Relaxed structures: CdSe/InP on CdS0.5625Se0.4375(110)

Each layer is strained to the substrate's lattice, and an alloy is one quasirandom cell.

Bulk CdSe, strained in its (110) plane (CdSe), relaxed in r2SCAN+rVV10:
{"group": "Imm2", "cell": {"a": 4.224, "b": 4.437, "c": 5.973}, "sites": [["Cd", "2a", 0, 0, 0.0059], ["Se", "2b", 0, 0.5, 0.2441]]}

Bulk InP, strained in its (110) plane (InP), relaxed in r2SCAN+rVV10:
{"group": "Imm2", "cell": {"a": 4.12, "b": 4.224, "c": 5.973}, "sites": [["In", "2a", 0, 0, 0.252], ["P", "2b", 0, 0.5, 0.498]]}

A superlattice of the two layers (8 Cd, 8 In, 8 P and 8 Se atoms), relaxed in r2SCAN:
32
Lattice="4.2236 0 0 0 5.973 0 0 0 34.2271" pbc="T T T"
Cd 0 0.066 1.009
Se 2.112 4.41 1.118
Se 0 1.367 3.322
Cd 2.112 2.931 3.327
Se 2.112 4.365 5.54
Cd 0 5.93 5.548
Se 0 1.38 7.767
Cd 2.112 2.945 7.761
Se 2.112 4.367 9.981
Cd 0 5.931 9.987
Se 0 1.379 12.208
Cd 2.112 2.944 12.2
Se 2.112 4.354 14.426
Cd 0 5.918 14.42
Se 0 1.423 16.63
Cd 2.112 3.052 16.739
P 2.112 4.542 18.771
In 0 5.953 18.859
P 0 1.586 20.836
In 2.112 3.052 20.832
In 0 0.062 22.898
P 2.112 4.565 22.898
P 0 1.58 24.956
In 2.112 3.05 24.958
In 0 0.064 27.016
P 2.112 4.567 27.019
P 0 1.578 29.076
In 2.112 3.049 29.077
In 0 0.065 31.143
P 2.112 4.573 31.138
In 2.112 2.967 33.116
P 0 1.555 33.204
